Relaxed structures from a DFT study of interstitial H in amorphous In-Ga-Zn oxide (In:Ga:Zn = 3:1:2)

They can include metastable forms and reference structures, such as a clean host or a free molecule. Learned potentials proposed many of the starting structures, and made any amorphous part.

A periodic cell (Ga12In36O96Zn24), relaxed in r2SCAN:
168
Lattice="13.0138 0 0 0 13.0138 0 0 0 13.0138" pbc="T T T"
O 12.209 2.82 0.029
O 2.099 0.77 0.078
In 8.526 4.427 0.257
O 10.775 0.116 0.407
O 3.334 3.166 0.367
In 5.309 4.286 0.404
O 4.565 9.64 0.5
O 7.595 12.961 0.453
O 1.883 8.123 0.58
O 4.594 12.887 0.584
In 1.302 10.032 0.961
Zn 10.679 9.295 1.084
O 6.951 3.139 1.23
In 1.033 6.391 1.291
O 9.506 10.804 1.317
Zn 12.114 11.962 1.263
Ga 9.24 12.643 1.272
O 12.36 5.121 1.391
Zn 10.73 6.168 1.517
O 7.369 8.323 1.615
O 4.604 7.119 1.72
Zn 2.784 12.948 1.662
Ga 12.344 3.299 1.809
Zn 6.127 12.716 1.843
O 9.03 5.288 2.15
O 12.376 10.01 2.05
In 5.42 8.976 2.198
In 2.7 3.256 2.326
O 2.466 11.156 2.269
O 10.334 7.837 2.42
Zn 8.167 10.045 2.362
O 2.355 5.301 2.478
O 4.779 4.255 2.586
O 6.398 10.925 2.616
O 0.762 2.651 2.688
O 10.811 2.839 2.698
O 12.603 12.852 2.89
O 9.202 0.25 3.003
O 3.14 1.268 3.016
Ga 4.652 6.042 3.191
O 0.359 7.112 3.153
In 8.294 7.191 3.16
In 6.278 2.994 3.284
O 6.155 0.84 3.439
In 12.029 8.555 3.625
In 11.035 1.008 3.667
Zn 1.137 1.086 3.878
In 9.673 4.138 3.891
O 6.312 6.525 3.997
O 4.495 9.309 4.035
O 8.128 9.219 4.178
In 2.83 10.701 4.28
Zn 12.799 11.473 4.311
O 7.976 3.014 4.371
In 1.577 5.988 4.363
O 0.692 9.7 4.513
In 4.346 0.805 4.73
In 8.008 0.792 4.724
O 8.917 5.948 4.735
O 3.626 6.416 4.685
In 6.297 10.584 4.716
O 1.536 12.255 4.939
O 11.392 4.781 5.042
O 12.567 1.466 5.123
O 5.003 2.761 5.199
O 11.068 11.63 5.207
O 1.47 4.198 5.319
O 4.534 11.795 5.268
O 10.845 8.405 5.36
O 7.955 11.69 5.398
In 9.581 10.147 5.528
O 2.512 1.571 5.63
O 9.84 1.564 5.56
Zn 7.146 5.799 5.586
Zn 3.169 3.414 5.808
In 4.311 8.03 5.78
In 12.636 3.375 5.98
In 10.371 6.413 6.143
O 1.17 7.236 6.109
Ga 1.067 9.085 6.194
O 2.874 9.624 6.271
O 6.878 0.804 6.527
O 5.862 9.396 6.46
Ga 1.683 0.227 6.556
In 11.196 0.279 6.601
O 6.613 4.564 6.949
O 8 6.923 7.083
In 6.053 2.56 7.158
Zn 9.635 2.671 7.283
O 9.858 4.664 7.392
Ga 7.273 8.572 7.371
O 8.617 9.896 7.447
In 4.166 11.012 7.446
O 0.072 12.857 7.385
O 3.705 4.08 7.509
Ga 0.538 6.289 7.519
O 0.004 9.641 7.53
In 7.674 12.048 7.531
O 11.57 2.181 7.707
O 4.561 7.189 7.665
O 3.002 12.687 7.702
O 0.131 4.506 7.765
O 11.772 6.796 7.753
O 9.619 12.663 7.82
Zn 5.034 5.38 7.87
O 1.434 2.086 8.494
In 8.007 5.114 8.534
O 8.159 2.846 8.627
O 5.876 11.615 8.56
In 2.059 4.1 8.739
Zn 12.072 8.46 8.695
In 0.073 11.344 8.704
O 5.015 1.828 8.818
O 1.748 6.333 8.931
Zn 3.086 1.165 9.03
In 11.223 4.971 9.026
Zn 3.347 7.577 9.045
Ga 12.723 1.988 9.2
O 6.979 8.571 9.185
O 3.73 9.681 9.154
O 6.026 4.944 9.601
Zn 9.987 12.359 9.686
Zn 5.467 0.131 9.887
O 9.411 5.694 9.917
O 10.694 8.679 9.928
In 8.785 9.364 9.861
O 1.702 11.431 9.851
O 11.529 11.294 10
Zn 5.023 3.265 10.169
O 12.037 3.418 10.244
In 5.571 9.643 10.183
O 10.065 1.149 10.304
Ga 8.457 2.033 10.262
O 0.513 8.956 10.28
O 8.465 11.311 10.29
O 3.081 3.558 10.418
Ga 2.273 9.773 10.503
O 12.911 0.771 10.612
O 12.136 6.204 10.576
O 7.128 0.807 10.714
O 3.599 0.498 10.827
Zn 0.964 7.015 10.804
O 2.83 7.961 10.895
Zn 5.814 6.125 11.057
In 10.256 7.07 11.332
In 11.982 9.87 11.402
O 5.64 11.333 11.372
In 1.472 12.64 11.516
O 5.635 8 11.566
O 8.657 8.353 11.724
Zn 7.465 12.112 11.673
In 11.323 1.407 11.88
O 5.362 2.546 12.003
O 8.626 2.81 11.96
Zn 2.664 4.483 12.004
In 12.236 4.65 12.051
O 4.216 5.661 12.247
O 2.641 10.755 12.151
O 1.14 5.595 12.292
Ga 3.764 1.506 12.428
Zn 7.066 1.771 12.69
O 10.306 5.457 12.702
O 6.933 5.659 12.711
O 11.503 8.342 12.679
O 0.064 11.261 12.691
Ga 4.36 11.252 12.707
In 3.833 7.715 12.785
Zn 7.239 7.694 12.78

A periodic cell (Ga12HIn36O96Zn24, charge +1), relaxed in r2SCAN:
169
Lattice="13.0138 0 0 0 13.0138 0 0 0 13.0138" pbc="T T T"
O 2.16 0.714 0.139
O 12.301 2.844 0.136
In 8.557 4.377 0.255
O 10.803 0.153 0.404
O 3.325 3.204 0.362
In 5.323 4.276 0.434
O 4.744 9.645 0.407
Zn 9.934 9.091 0.524
O 7.625 13.005 0.546
O 1.955 8.209 0.594
O 4.69 12.905 0.569
In 1.494 10.158 0.98
Zn 12.23 12.103 1.18
O 6.956 3.148 1.263
In 1.124 6.468 1.334
O 9.549 10.781 1.342
Ga 9.298 12.637 1.276
O 12.429 5.191 1.529
Zn 10.716 6.062 1.492
O 7.308 8.375 1.679
Zn 2.882 12.914 1.724
O 4.591 7.204 1.776
Ga 12.396 3.334 1.913
Zn 6.163 12.754 1.905
O 9.018 5.252 2.148
O 10.127 7.805 2.129
In 5.359 9.096 2.241
O 12.69 10.357 2.247
In 2.754 3.322 2.344
Zn 8.161 10.112 2.397
O 2.729 11.111 2.379
O 4.776 4.324 2.596
O 2.382 5.393 2.608
O 6.431 10.979 2.704
O 12.747 0.059 2.786
O 0.834 2.821 2.841
O 10.868 2.799 2.771
In 11.812 8.632 2.931
O 9.268 0.195 3.034
O 3.209 1.318 2.987
O 0.485 7.42 3.138
In 8.219 7.184 3.16
In 6.274 3.066 3.319
Ga 4.586 6.115 3.251
O 6.189 0.911 3.454
In 11.097 0.941 3.759
H 1.077 8.797 3.839
Zn 1.173 1.166 3.89
In 9.687 4.122 3.869
O 6.322 6.444 4.018
Zn 12.941 11.479 3.996
O 4.658 9.327 4.154
O 8.315 9.251 4.154
O 8 3.038 4.379
In 1.554 6.067 4.463
O 1.065 9.553 4.496
In 2.979 10.694 4.498
In 4.361 0.825 4.715
In 8.036 0.838 4.672
O 8.94 5.989 4.72
O 3.607 6.561 4.776
In 6.401 10.562 4.816
O 1.537 12.192 4.934
O 11.312 8.736 4.959
O 11.226 11.785 5.043
O 11.334 4.702 5.113
O 12.611 1.456 5.225
O 4.935 2.821 5.157
In 9.756 10.299 5.348
O 4.685 11.873 5.33
O 1.431 4.295 5.482
O 8.035 11.716 5.508
O 2.468 1.563 5.572
Zn 7.152 5.767 5.618
O 9.842 1.451 5.66
Zn 3.102 3.416 5.787
Ga 12.968 8.84 5.829
In 4.433 8.113 5.944
In 12.629 3.365 6.086
O 0.797 7.223 6.087
In 10.235 6.145 6.291
O 6.858 0.975 6.445
O 3.148 9.722 6.426
Ga 1.637 0.207 6.525
O 6.266 9.216 6.452
In 11.276 0.21 6.692
O 6.615 4.554 6.983
In 5.861 2.627 7.135
O 8.145 6.751 7.197
O 9.339 9.4 7.198
Zn 9.606 2.517 7.351
Ga 7.703 8.525 7.38
O 12.553 9.616 7.39
O 3.746 4.046 7.494
O 9.851 4.468 7.519
In 4.165 11.141 7.545
In 7.629 12.383 7.508
O 0.128 12.749 7.49
Ga 0.309 6.454 7.662
O 3.038 12.837 7.661
O 11.593 2.121 7.786
O 11.506 6.9 7.752
O 4.658 7.209 7.808
O 0.004 4.618 7.863
Zn 5.038 5.387 7.913
O 9.629 12.514 7.916
Zn 10.952 8.782 8.148
O 1.418 2.189 8.506
O 5.953 11.712 8.546
In 8.004 4.97 8.624
O 8.155 2.751 8.702
In 2.035 4.213 8.67
In 0.252 11.05 8.651
O 5.008 1.829 8.847
O 1.703 6.434 8.886
Zn 3.056 1.241 9.034
Zn 3.313 7.634 9.035
In 11.197 4.854 9.129
O 7.306 8.898 9.166
O 3.818 9.726 9.219
Ga 12.752 1.944 9.266
O 6.044 4.886 9.629
O 1.836 11.465 9.814
Zn 10.138 12.303 9.785
Zn 5.455 0.159 9.937
O 11.686 11.233 9.928
O 9.408 5.645 9.996
O 10.644 8.667 10.029
In 5.64 9.577 10.142
Zn 4.996 3.247 10.204
O 10.127 1.124 10.315
Ga 8.499 1.956 10.319
O 0.672 9.052 10.314
O 12.017 3.343 10.368
O 3.086 3.712 10.359
In 8.801 9.429 10.426
O 12.223 6.14 10.574
Ga 2.388 9.819 10.568
O 7.158 0.742 10.723
O 12.954 0.807 10.714
O 3.601 0.559 10.84
Zn 0.984 7.109 10.787
O 2.923 7.966 10.921
O 8.989 11.309 11.037
Zn 5.825 6.067 11.065
In 10.399 6.983 11.326
O 5.74 11.315 11.312
In 12.1 9.868 11.393
O 5.782 7.957 11.507
In 1.513 12.661 11.499
Zn 7.487 12.145 11.778
In 11.336 1.507 11.921
O 5.378 2.536 12.034
O 8.683 2.727 12.022
Zn 2.698 4.542 11.992
In 12.367 4.63 12.106
O 8.797 8.228 12.146
O 2.752 10.816 12.18
O 1.195 5.677 12.349
O 4.265 5.691 12.299
Ga 3.781 1.497 12.49
O 10.384 5.362 12.693
O 6.96 5.608 12.726
O 11.557 8.396 12.731
O 0.173 11.274 12.689
Ga 4.484 11.286 12.677
Zn 7.07 1.763 12.756
In 3.896 7.741 12.793
Zn 7.145 7.578 12.935

A periodic cell (Ga12HIn36O96Zn24, charge +1), relaxed in HSE06:
169
Lattice="13.0138 0 0 0 13.0138 0 0 0 13.0138" pbc="T T T"
O 2.178 0.704 0.107
O 12.258 2.864 0.124
In 8.546 4.387 0.268
O 10.814 0.142 0.414
O 3.33 3.193 0.369
In 5.312 4.264 0.447
O 4.725 9.636 0.427
Zn 9.928 9.088 0.526
O 7.633 13.008 0.541
O 1.951 8.196 0.603
O 4.699 12.886 0.562
In 1.502 10.145 0.983
Zn 12.224 12.07 1.195
O 6.937 3.154 1.27
In 1.117 6.458 1.34
O 9.538 10.787 1.335
Ga 9.3 12.639 1.274
O 12.419 5.197 1.522
Zn 10.706 6.074 1.478
O 7.319 8.367 1.697
Zn 2.899 12.916 1.705
O 4.6 7.211 1.788
Ga 12.384 3.345 1.901
Zn 6.177 12.744 1.902
O 10.151 7.817 2.143
O 9.021 5.259 2.151
In 5.376 9.092 2.243
In 2.743 3.324 2.334
O 12.702 10.334 2.259
Zn 8.17 10.111 2.412
O 2.713 11.116 2.373
O 4.774 4.325 2.611
O 2.361 5.377 2.6
O 6.44 10.972 2.713
O 12.72 0.05 2.8
O 0.83 2.796 2.784
O 10.87 2.815 2.777
O 9.275 0.209 3.03
O 3.203 1.327 2.974
In 11.832 8.62 2.958
O 0.493 7.408 3.142
In 8.237 7.197 3.18
In 6.265 3.055 3.313
Ga 4.622 6.122 3.257
O 6.19 0.914 3.453
In 11.092 0.963 3.754
Zn 1.152 1.175 3.883
In 9.676 4.126 3.861
H 1.097 8.786 3.852
O 6.345 6.445 4.023
Zn 12.926 11.477 4.003
O 4.667 9.34 4.144
O 8.345 9.25 4.157
O 7.995 3.041 4.349
In 1.581 6.068 4.46
O 1.095 9.532 4.508
In 2.987 10.695 4.487
In 4.343 0.829 4.684
In 8.046 0.849 4.66
O 8.953 5.996 4.725
O 3.62 6.583 4.757
In 6.39 10.575 4.818
O 1.538 12.174 4.921
O 11.345 8.773 4.967
O 11.299 4.673 5.131
O 11.214 11.776 5.065
O 12.6 1.472 5.216
O 4.927 2.796 5.167
O 4.681 11.893 5.304
O 1.41 4.278 5.428
In 9.755 10.295 5.355
O 8.024 11.715 5.503
O 2.461 1.541 5.564
O 9.848 1.453 5.648
Zn 7.166 5.774 5.633
Zn 3.072 3.393 5.815
Ga 12.995 8.835 5.84
In 4.44 8.126 5.935
In 12.623 3.369 6.079
O 0.805 7.206 6.082
In 10.222 6.109 6.309
O 6.285 9.197 6.422
O 3.189 9.744 6.416
Ga 1.641 0.175 6.504
O 6.935 1.018 6.453
In 11.274 0.218 6.677
O 6.616 4.546 6.992
In 5.872 2.625 7.106
O 8.141 6.748 7.212
O 9.342 9.394 7.193
Zn 9.614 2.504 7.37
Ga 7.705 8.525 7.385
O 12.608 9.576 7.426
O 3.698 4.093 7.488
O 9.85 4.46 7.543
In 7.646 12.399 7.487
O 0.122 12.73 7.453
In 4.173 11.15 7.556
Ga 0.304 6.447 7.652
O 11.504 6.888 7.729
O 3.015 12.815 7.665
O 11.601 2.105 7.786
O 4.628 7.208 7.785
O 0.005 4.615 7.851
Zn 5.037 5.388 7.911
O 9.633 12.537 7.915
Zn 10.961 8.771 8.139
O 1.418 2.208 8.527
O 5.953 11.78 8.496
In 8.002 4.958 8.639
In 0.234 11.072 8.646
O 8.183 2.76 8.739
In 2.022 4.225 8.689
O 5 1.864 8.81
O 1.678 6.438 8.894
Zn 3.053 1.241 9.015
Zn 3.286 7.64 9.015
In 11.195 4.862 9.134
O 7.29 8.943 9.16
O 3.828 9.741 9.225
Ga 12.754 1.964 9.272
O 6.043 4.903 9.629
O 1.805 11.443 9.826
Zn 10.134 12.305 9.788
Zn 5.47 0.196 9.901
O 11.693 11.235 9.938
O 9.411 5.661 9.981
O 10.625 8.673 10.017
Zn 4.981 3.26 10.192
In 5.617 9.524 10.177
Ga 8.509 1.963 10.35
O 10.127 1.118 10.371
O 12.024 3.359 10.355
O 3.081 3.749 10.364
O 0.684 9.028 10.364
In 8.793 9.427 10.422
O 12.203 6.138 10.577
Ga 2.389 9.81 10.576
O 7.153 0.757 10.733
O 12.974 0.815 10.715
O 3.619 0.564 10.816
Zn 0.983 7.098 10.802
O 2.959 7.972 10.921
O 8.969 11.303 11.01
Zn 5.818 6.044 11.098
In 10.39 6.995 11.314
O 5.751 11.264 11.314
In 12.11 9.866 11.386
O 5.783 7.939 11.531
In 1.516 12.643 11.498
Zn 7.476 12.145 11.765
In 11.375 1.47 11.935
O 5.364 2.545 12.03
O 8.646 2.759 12.032
Zn 2.694 4.542 12.015
In 12.338 4.64 12.099
O 8.789 8.232 12.135
O 2.761 10.811 12.175
O 4.259 5.688 12.338
O 1.171 5.665 12.355
Ga 3.786 1.494 12.467
O 10.363 5.379 12.684
O 6.95 5.6 12.749
O 11.534 8.41 12.702
O 0.186 11.258 12.7
Ga 4.493 11.27 12.67
Zn 7.061 1.771 12.756
In 3.891 7.737 12.811
Zn 7.155 7.569 12.948

A periodic cell (Ga12HIn36O96Zn24, charge +1), relaxed in r2SCAN:
169
Lattice="13.0138 0 0 0 13.0138 0 0 0 13.0138" pbc="T T T"
O 2.134 0.734 0.113
O 12.3 2.738 0.084
Zn 7.254 7.452 0.063
O 3.325 3.192 0.336
In 8.586 4.288 0.315
O 10.783 0.107 0.36
In 5.319 4.235 0.409
O 4.81 9.651 0.369
O 1.987 8.171 0.458
O 7.597 12.965 0.48
Zn 10.068 9.036 0.644
O 4.671 12.935 0.581
In 1.387 10.082 1.02
O 6.959 3.082 1.235
In 1.104 6.431 1.246
Zn 12.14 11.992 1.154
Ga 9.267 12.61 1.223
O 9.531 10.764 1.3
O 12.427 5.106 1.377
Zn 10.762 6.107 1.497
O 7.359 8.374 1.745
Zn 2.818 12.895 1.692
O 4.652 7.214 1.767
Ga 12.38 3.28 1.851
Zn 6.181 12.763 1.885
O 12.549 10.244 2.055
O 9.049 5.276 2.164
In 5.409 9.116 2.229
In 2.728 3.321 2.317
O 10.255 7.822 2.271
Zn 8.213 10.122 2.446
O 2.649 11.095 2.352
O 4.792 4.325 2.548
O 2.386 5.377 2.517
O 10.849 2.808 2.735
O 6.461 10.991 2.701
O 0.81 2.765 2.787
O 12.67 12.974 2.78
O 3.157 1.313 2.949
O 9.246 0.19 2.98
O 0.39 7.206 3.046
Ga 4.631 6.102 3.222
In 8.291 7.202 3.204
In 11.972 8.64 3.201
In 6.293 3.086 3.293
O 6.171 0.925 3.424
In 11.072 0.953 3.712
Zn 1.147 1.116 3.829
In 9.713 4.152 3.881
O 6.338 6.459 4.013
O 4.617 9.372 4.105
Zn 12.874 11.489 4.081
O 8.303 9.265 4.208
O 8.028 3.043 4.322
In 1.533 6.1 4.394
In 2.776 10.639 4.431
O 0.705 9.74 4.472
In 8.029 0.848 4.616
In 4.331 0.857 4.643
O 3.592 6.543 4.696
O 8.95 5.998 4.762
In 6.364 10.583 4.815
O 1.55 12.33 4.887
O 4.929 2.867 5.08
O 11.39 4.764 5.061
O 11.157 11.753 5.096
O 12.618 1.469 5.187
O 11.245 8.551 5.208
O 4.643 11.908 5.271
O 1.432 4.316 5.397
In 9.706 10.28 5.444
O 7.995 11.743 5.503
O 9.844 1.484 5.596
O 2.546 1.623 5.621
Zn 7.154 5.844 5.642
Zn 3.117 3.494 5.713
In 4.341 8.13 5.834
Ga 0.009 8.893 5.911
In 12.65 3.397 6.034
O 0.881 7.262 6.106
In 10.351 6.292 6.209
O 3.063 9.769 6.332
O 6.913 1.089 6.399
Ga 1.602 0.311 6.499
O 6.192 9.231 6.473
In 11.237 0.252 6.661
O 6.605 4.565 6.956
In 5.796 2.662 7.067
O 8.072 6.808 7.212
Zn 9.594 2.601 7.256
O 9.278 9.444 7.317
In 4.194 11.316 7.334
O 3.738 4.087 7.445
O 9.855 4.558 7.412
Ga 7.631 8.566 7.46
In 7.649 12.498 7.484
O 0.087 12.811 7.462
O 12.676 9.536 7.562
O 11.583 2.19 7.72
Ga 0.326 6.511 7.669
O 4.506 7.177 7.679
O 0.052 4.667 7.836
O 11.524 6.919 7.807
O 2.843 12.774 7.754
Zn 5.049 5.416 7.89
O 9.65 12.5 7.874
H 4.999 9.174 8.058
Zn 10.955 8.828 8.196
O 1.394 2.201 8.434
O 5.913 11.954 8.4
In 2.036 4.216 8.621
In 8.007 4.995 8.562
In 0.346 11.156 8.612
O 8.233 2.785 8.69
O 4.363 9.613 8.659
O 4.96 1.869 8.793
Zn 3.218 7.722 8.941
Zn 3.03 1.282 9.019
O 1.678 6.512 8.978
In 11.162 4.823 9.064
Ga 12.735 1.941 9.202
O 7.161 8.886 9.247
O 6.034 4.898 9.597
Zn 10.159 12.201 9.729
Zn 5.435 0.195 9.873
O 1.925 11.242 9.876
O 11.744 11.154 9.867
O 9.374 5.606 9.978
O 10.567 8.649 10.062
Zn 4.99 3.265 10.166
O 10.132 1.033 10.265
Ga 8.542 1.942 10.286
O 11.978 3.295 10.317
O 3.063 3.687 10.31
In 5.493 9.42 10.419
In 8.693 9.351 10.495
O 12.973 0.743 10.608
O 12.107 6.034 10.564
O 0.698 8.821 10.647
O 7.151 0.758 10.674
O 3.563 0.557 10.813
Zn 0.791 6.933 10.807
O 3.482 8.453 10.785
Ga 2.21 9.774 10.933
O 8.965 11.267 10.973
Zn 5.921 6 11.095
In 10.33 6.931 11.336
O 5.659 11.317 11.269
In 12.012 9.808 11.39
In 1.512 12.65 11.488
O 5.925 7.831 11.678
Zn 7.463 12.13 11.684
In 11.343 1.415 11.858
O 5.365 2.526 11.988
O 8.722 2.674 12.009
Zn 2.695 4.497 11.959
In 12.287 4.549 12.1
O 4.249 5.675 12.248
O 8.829 8.205 12.242
O 1.168 5.617 12.258
O 2.707 10.892 12.357
Ga 3.768 1.49 12.469
O 0.135 11.237 12.607
Zn 7.069 1.736 12.688
O 10.34 5.327 12.717
O 11.562 8.271 12.703
Ga 4.486 11.315 12.719
O 6.981 5.514 12.765
In 3.975 7.699 12.824

A periodic cell (Ga12HIn36O96Zn24, charge +1), relaxed in HSE06:
169
Lattice="13.0138 0 0 0 13.0138 0 0 0 13.0138" pbc="T T T"
O 2.156 0.724 0.084
O 12.263 2.757 0.075
Zn 7.245 7.47 0.053
O 3.326 3.188 0.346
In 8.564 4.312 0.321
O 10.799 0.093 0.376
In 5.303 4.237 0.427
O 4.778 9.645 0.407
O 1.99 8.157 0.475
O 7.608 12.974 0.489
Zn 10.046 9.033 0.638
O 4.681 12.915 0.574
In 1.405 10.074 1.01
O 6.932 3.099 1.247
Zn 12.146 11.961 1.173
Ga 9.274 12.613 1.23
In 1.101 6.418 1.252
O 9.527 10.769 1.303
O 12.415 5.107 1.373
Zn 10.75 6.106 1.489
Zn 2.841 12.899 1.677
Ga 12.371 3.284 1.843
O 4.659 7.215 1.776
O 7.365 8.363 1.755
Zn 6.19 12.754 1.89
O 12.573 10.206 2.037
O 9.05 5.27 2.166
In 5.421 9.104 2.238
In 2.715 3.319 2.31
O 10.259 7.824 2.267
O 2.637 11.099 2.345
Zn 8.212 10.12 2.448
O 2.365 5.358 2.512
O 4.788 4.325 2.572
O 0.807 2.735 2.738
O 10.858 2.808 2.747
O 6.464 10.981 2.708
O 12.655 12.954 2.802
O 3.162 1.321 2.943
O 9.256 0.201 2.984
O 0.388 7.189 3.05
Ga 4.661 6.109 3.231
In 8.305 7.213 3.217
In 11.985 8.629 3.186
In 6.276 3.064 3.293
O 6.172 0.921 3.436
In 11.076 0.959 3.715
Zn 1.137 1.12 3.832
In 9.698 4.138 3.867
O 6.355 6.466 4.022
O 4.629 9.384 4.1
Zn 12.881 11.488 4.111
O 8.322 9.265 4.204
O 8.017 3.041 4.3
In 1.553 6.102 4.389
In 2.782 10.632 4.417
O 0.738 9.747 4.477
In 4.311 0.854 4.632
In 8.044 0.856 4.613
O 3.599 6.572 4.679
O 8.957 5.993 4.756
In 6.37 10.587 4.813
O 1.577 12.325 4.875
O 4.931 2.834 5.108
O 11.342 4.714 5.089
O 11.156 11.752 5.116
O 12.615 1.474 5.185
O 11.267 8.621 5.168
O 4.668 11.927 5.273
O 1.413 4.306 5.354
In 9.718 10.272 5.43
O 7.996 11.739 5.496
O 9.858 1.479 5.589
O 2.531 1.61 5.613
Zn 7.165 5.835 5.649
Zn 3.091 3.473 5.755
In 4.351 8.145 5.826
Ga 0.011 8.898 5.898
In 12.649 3.39 6.028
O 0.87 7.259 6.088
In 10.307 6.21 6.245
O 3.102 9.787 6.316
O 7.015 1.127 6.428
O 6.214 9.216 6.448
Ga 1.621 0.277 6.49
In 11.251 0.252 6.654
O 6.6 4.563 6.972
In 5.835 2.652 7.052
O 8.085 6.794 7.22
Zn 9.595 2.563 7.289
O 9.279 9.441 7.295
In 4.221 11.323 7.322
O 0.101 12.774 7.431
O 3.684 4.142 7.452
O 9.845 4.524 7.455
Ga 7.641 8.557 7.452
In 7.677 12.489 7.465
Ga 0.314 6.499 7.64
O 12.688 9.517 7.564
O 11.594 2.161 7.728
O 4.501 7.195 7.669
O 2.875 12.776 7.738
O 0.045 4.66 7.824
O 11.513 6.903 7.767
Zn 5.038 5.421 7.89
O 9.66 12.537 7.885
H 4.975 9.149 8.057
Zn 10.951 8.804 8.173
O 5.932 11.993 8.37
O 1.397 2.213 8.461
In 2.013 4.226 8.645
In 7.997 4.98 8.588
In 0.311 11.146 8.612
O 8.242 2.79 8.733
O 4.379 9.637 8.653
O 4.962 1.909 8.765
Zn 3.201 7.706 8.932
Zn 3.037 1.282 9
O 1.648 6.513 8.966
In 11.158 4.826 9.078
Ga 12.74 1.958 9.215
O 7.175 8.891 9.239
O 6.029 4.925 9.601
Zn 10.151 12.22 9.744
Zn 5.457 0.236 9.842
O 1.888 11.243 9.869
O 11.742 11.168 9.891
O 9.376 5.626 9.966
O 10.566 8.654 10.043
Zn 4.973 3.287 10.16
O 10.127 1.043 10.332
Ga 8.541 1.952 10.326
O 11.993 3.317 10.309
O 3.055 3.729 10.318
In 5.499 9.403 10.4
In 8.706 9.36 10.474
O 12.99 0.754 10.617
O 12.087 6.039 10.568
O 7.143 0.772 10.7
O 0.705 8.82 10.667
O 3.583 0.566 10.791
Zn 0.776 6.928 10.802
O 3.481 8.454 10.766
Ga 2.217 9.777 10.912
O 8.937 11.269 10.947
Zn 5.903 5.995 11.125
In 10.32 6.947 11.326
O 5.674 11.267 11.284
In 12.029 9.81 11.386
In 1.52 12.638 11.482
O 5.901 7.84 11.682
Zn 7.45 12.133 11.691
In 11.386 1.375 11.882
O 5.348 2.544 11.989
O 8.671 2.717 12.025
Zn 2.687 4.504 11.983
In 12.259 4.561 12.1
O 8.814 8.215 12.214
O 1.141 5.611 12.266
O 4.238 5.683 12.283
O 2.719 10.883 12.333
Ga 3.772 1.492 12.448
O 0.155 11.232 12.61
Zn 7.053 1.749 12.702
O 10.319 5.346 12.708
O 11.534 8.293 12.674
Ga 4.494 11.295 12.715
O 6.961 5.523 12.788
In 3.971 7.708 12.836
